Relaxed structures from a DFT study of interstitial Cl in amorphous In-Ga-Zn oxide (In:Ga:Zn = 1:2:1)

They can include metastable forms and reference structures, such as a clean host or a free molecule. Learned potentials proposed many of the starting structures, and made any amorphous part.

A periodic cell (ClGa36In18O99Zn18, charge -1), relaxed in r2SCAN:
172
Lattice="12.8322 0 0 0 12.8322 0 0 0 12.8322" pbc="T T T"
Zn 7.541 1.645 0.047
Zn 2.032 2.311 0.067
O 6.561 8.031 0.201
O 4.907 0.013 0.28
O 11.82 9.063 0.311
O 9.387 7.11 0.371
O 8.715 10.168 0.486
O 10.512 12.42 0.542
O 12.262 6.284 0.564
O 5.784 10.418 0.832
O 7.716 12.672 0.809
Ga 10.093 2.823 0.886
O 4.106 8.25 0.94
O 6.229 2.777 1.036
O 4.258 5.421 1.013
O 1.515 7.738 1.146
O 2.898 10.803 1.122
O 1.493 3.673 1.237
In 12.323 0.055 1.337
O 1.488 0.692 1.285
O 11.697 2.138 1.435
Ga 7.299 9.447 1.392
O 7.216 5.584 1.544
Ga 9.179 11.696 1.629
Ga 4.497 11.535 1.74
Zn 5.206 1.36 1.894
In 5.525 6.923 1.986
Ga 2.376 9.212 1.965
Zn 2.983 4.555 2.148
Ga 11.973 9.449 2.092
Ga 7.217 3.867 2.182
Zn 8.784 6.619 2.213
O 8.896 3.011 2.302
Ga 0.036 3.269 2.298
In 0.187 6.426 2.443
O 3.795 0.261 2.63
O 10.755 10.755 2.627
O 7.31 8.104 2.74
O 0.784 9.813 2.889
O 7.777 10.662 2.909
O 11.997 4.703 2.996
O 8.93 0.19 3.052
O 11.686 7.915 3.13
Zn 1.866 0.787 3.176
O 1.873 5.574 3.428
O 3.263 8.758 3.533
O 5.08 10.973 3.482
O 12.5 12.808 3.453
O 6.157 0.901 3.652
Cl 3.717 3.053 3.704
Ga 9.195 1.82 3.823
O 4.804 6.205 3.816
Ga 7.345 12.301 3.755
O 0.628 2.462 3.906
O 6.664 3.844 3.905
O 9.574 6.103 3.862
Ga 7.64 9.277 4.212
Ga 11.397 11.459 4.229
Zn 2.989 6.957 4.331
O 10.687 2.606 4.539
Zn 10.714 4.606 4.515
Ga 10.451 7.608 4.458
Ga 12.026 1.32 4.748
Ga 4.482 9.574 4.671
In 4.296 12.629 4.672
Zn 0.738 9.246 4.849
O 2.278 0.227 4.939
Ga 5.818 5.168 4.929
In 1.352 4.184 5.029
O 9.234 8.912 4.952
Ga 6.25 2.228 5.083
O 10.527 12.815 5.124
O 8.068 1.878 5.304
O 6.213 9.117 5.355
O 11.927 10.231 5.445
O 1.217 7.416 5.481
O 7.558 11.686 5.455
O 12.436 4.957 5.921
O 3.898 8.078 5.971
O 4.207 10.885 5.981
O 5.097 1.052 6.137
O 5.617 3.726 6.132
O 6.569 6.381 6.117
O 11.129 7.484 6.139
O 2.776 5.365 6.311
O 12.689 0.995 6.435
Ga 1.704 0.968 6.513
O 2.071 2.79 6.545
O 9.475 4.453 6.47
In 9.246 12.204 6.593
Ga 12.696 6.713 6.705
O 1.412 9.859 6.667
Zn 9.02 2.651 6.803
Ga 5.513 7.726 6.844
Zn 9.758 8.836 6.881
Zn 6.683 10.602 6.852
Zn 8.193 5.785 7.042
Ga 2.63 7.16 7.041
Ga 2.861 10.765 7.201
Zn 11.171 4.422 7.393
Ga 2.915 4.042 7.562
O 8.635 10.409 7.591
In 12.496 10.397 7.597
O 2.488 12.524 7.596
O 9.338 1.079 7.843
Ga 5.218 0.622 7.944
Ga 5.948 3.642 7.937
O 8.707 7.423 7.987
O 10.962 11.795 7.981
O 1.143 7.078 8.12
O 6.211 8.968 8.108
O 4.257 6.929 8.194
O 6.08 11.867 8.246
O 6.554 1.932 8.26
In 11.641 0.865 8.369
O 11.665 5.988 8.423
O 11.603 2.981 8.545
O 7.142 4.869 8.505
O 11.073 9.11 8.477
O 4.3 3.731 8.68
O 3.377 9.997 8.821
O 0.857 1.354 9.002
O 1.803 4.316 9.112
Ga 7.545 8.271 9.208
Zn 5.213 10.48 9.268
O 4.094 0.77 9.406
Ga 0.464 3.046 9.403
In 10.335 7.307 9.414
In 9.73 10.63 9.39
O 0.543 11.237 9.458
In 7.993 1.152 9.56
In 2.144 12.706 9.694
O 8.89 3.035 9.807
In 0.403 5.949 9.855
Ga 4.726 7.026 9.942
Ga 7.952 4.559 10.112
O 6.516 7.234 10.307
Zn 3.391 4.119 10.377
O 8.923 8.856 10.354
O 11.184 0.981 10.497
Ga 2.544 9.637 10.459
O 9.154 5.9 10.596
O 8.672 12.223 10.559
In 10.702 3.04 10.809
O 12.603 3.972 10.826
O 5.935 10.249 11.021
O 4.194 5.711 11.09
O 11.605 7.061 11.074
O 3.876 8.396 11.066
Ga 12.701 10.704 11.131
O 10.867 10.839 11.141
O 6.606 1.04 11.197
O 0.906 9.148 11.181
O 2.881 11.288 11.195
In 4.5 1.173 11.386
O 1.44 6.572 11.48
Ga 10.16 12.778 11.623
O 2.342 0.88 11.662
O 6.947 4.614 11.656
O 3.824 3.078 11.957
In 7.661 6.559 12.077
In 6.771 11.803 12.073
O 9.405 1.796 12.325
Zn 10.043 9.245 12.298
Ga 10.735 6.025 12.449
Ga 0.197 7.738 12.39
Ga 5.144 9.14 12.365
Zn 5.279 4.264 12.549
O 10.284 4.252 12.577
In 3.094 6.771 12.623
O 0.35 11.706 12.591
Ga 2.146 12.127 12.785

A periodic cell (ClGa36In18O99Zn18, charge -1), relaxed in HSE06:
172
Lattice="12.8322 0 0 0 12.8322 0 0 0 12.8322" pbc="T T T"
Zn 7.545 1.629 0.036
Zn 2.044 2.304 0.072
O 6.586 8.036 0.193
O 4.911 0.006 0.276
O 11.829 9.058 0.329
O 9.384 7.065 0.38
O 8.744 10.14 0.537
O 10.521 12.421 0.538
O 12.279 6.291 0.566
O 5.782 10.411 0.838
O 7.733 12.647 0.776
Ga 10.101 2.832 0.881
O 4.131 8.222 0.919
O 6.239 2.762 1.034
O 4.238 5.42 1.002
O 1.523 7.747 1.147
O 2.891 10.796 1.125
O 1.498 3.661 1.245
In 12.321 0.068 1.335
O 1.483 0.685 1.283
O 11.699 2.145 1.435
Ga 7.297 9.446 1.399
O 7.192 5.571 1.568
Ga 9.188 11.691 1.622
Ga 4.488 11.523 1.747
Zn 5.222 1.343 1.9
In 5.517 6.907 1.977
Ga 2.357 9.218 1.982
Ga 11.973 9.444 2.107
Ga 7.211 3.854 2.183
Zn 2.98 4.557 2.16
Zn 8.76 6.604 2.218
O 8.896 3.007 2.29
Ga 0.04 3.27 2.299
In 0.186 6.427 2.441
O 3.8 0.256 2.627
O 10.765 10.757 2.633
O 7.289 8.097 2.737
O 0.78 9.81 2.908
O 7.762 10.653 2.933
O 8.926 0.185 3.036
O 12.006 4.706 2.986
O 11.698 7.909 3.14
Zn 1.875 0.803 3.172
O 1.858 5.575 3.435
O 12.489 12.821 3.446
O 3.28 8.744 3.515
O 5.054 10.969 3.486
O 6.161 0.876 3.656
Cl 3.708 3.043 3.71
Ga 9.197 1.814 3.806
O 4.806 6.183 3.804
Ga 7.365 12.293 3.775
O 0.622 2.474 3.913
O 6.645 3.824 3.897
O 9.589 6.103 3.856
Ga 7.63 9.25 4.208
Ga 11.399 11.47 4.227
Zn 2.995 6.954 4.328
O 10.683 2.601 4.526
Zn 10.722 4.602 4.505
Ga 10.456 7.602 4.462
Ga 12.024 1.323 4.749
Ga 4.471 9.573 4.673
In 4.29 12.622 4.671
O 2.284 0.24 4.934
Ga 5.816 5.154 4.924
Zn 0.719 9.252 4.878
In 1.346 4.189 5.033
O 9.219 8.882 4.953
Ga 6.248 2.213 5.077
O 10.522 12.819 5.119
O 8.069 1.884 5.278
O 6.207 9.128 5.355
O 1.232 7.426 5.498
O 11.917 10.257 5.457
O 7.578 11.716 5.479
O 12.444 4.968 5.923
O 3.902 8.066 5.964
O 4.156 10.882 5.962
O 5.097 1.038 6.133
O 5.636 3.713 6.128
O 6.558 6.373 6.111
O 11.155 7.5 6.133
O 2.771 5.355 6.313
O 12.683 0.998 6.436
Ga 1.696 0.969 6.501
O 2.053 2.792 6.544
O 9.48 4.453 6.482
In 9.268 12.213 6.604
Ga 12.71 6.719 6.708
O 1.386 9.878 6.692
Zn 9.031 2.644 6.769
Ga 5.514 7.726 6.838
Zn 9.767 8.833 6.882
Zn 6.718 10.597 6.855
Zn 8.18 5.777 7.05
Ga 2.637 7.148 7.039
Ga 2.842 10.775 7.21
Zn 11.175 4.448 7.4
Ga 2.897 4.035 7.562
O 8.662 10.422 7.59
In 12.484 10.413 7.612
O 2.466 12.534 7.599
O 9.334 1.088 7.84
Ga 5.218 0.605 7.942
Ga 5.942 3.622 7.932
O 8.723 7.415 7.988
O 10.968 11.815 7.996
O 1.156 7.057 8.121
O 6.229 8.958 8.098
O 4.262 6.943 8.191
O 6.055 11.844 8.227
O 6.543 1.915 8.276
In 11.645 0.876 8.381
O 11.673 6.008 8.434
O 11.601 2.985 8.533
O 7.136 4.841 8.505
O 11.074 9.122 8.484
O 4.293 3.722 8.66
O 3.366 10.004 8.824
O 0.842 1.358 9.031
O 1.799 4.311 9.113
Ga 7.559 8.26 9.198
Zn 5.214 10.459 9.263
O 4.095 0.747 9.408
Ga 0.453 3.055 9.394
In 10.343 7.318 9.422
In 9.734 10.64 9.393
O 0.539 11.253 9.461
In 8 1.163 9.559
In 2.138 12.713 9.695
O 8.881 3.037 9.842
In 0.406 5.955 9.86
Ga 4.727 7.038 9.938
Ga 7.946 4.567 10.116
O 6.515 7.248 10.3
O 8.926 8.867 10.336
Zn 3.409 4.125 10.362
O 11.181 1.003 10.503
Ga 2.544 9.641 10.463
O 8.694 12.246 10.535
O 9.14 5.915 10.576
In 10.702 3.048 10.805
O 12.589 3.99 10.803
O 5.921 10.263 11.031
O 4.182 5.726 11.077
O 11.601 7.059 11.081
O 3.881 8.406 11.059
Ga 12.708 10.719 11.129
O 10.873 10.843 11.137
O 6.6 1.024 11.189
O 0.903 9.159 11.179
O 2.859 11.292 11.193
In 4.498 1.167 11.379
O 1.44 6.589 11.477
Ga 10.152 12.802 11.625
O 2.355 0.874 11.669
O 6.942 4.65 11.656
O 3.842 3.069 11.935
In 7.676 6.58 12.059
In 6.72 11.814 12.084
O 9.41 1.8 12.335
Zn 10.07 9.289 12.3
Ga 0.203 7.748 12.393
Ga 5.16 9.125 12.364
Ga 10.75 6.026 12.463
O 10.309 4.249 12.567
Zn 5.279 4.266 12.552
In 3.095 6.776 12.614
O 0.344 11.712 12.597
Ga 2.137 12.122 12.784
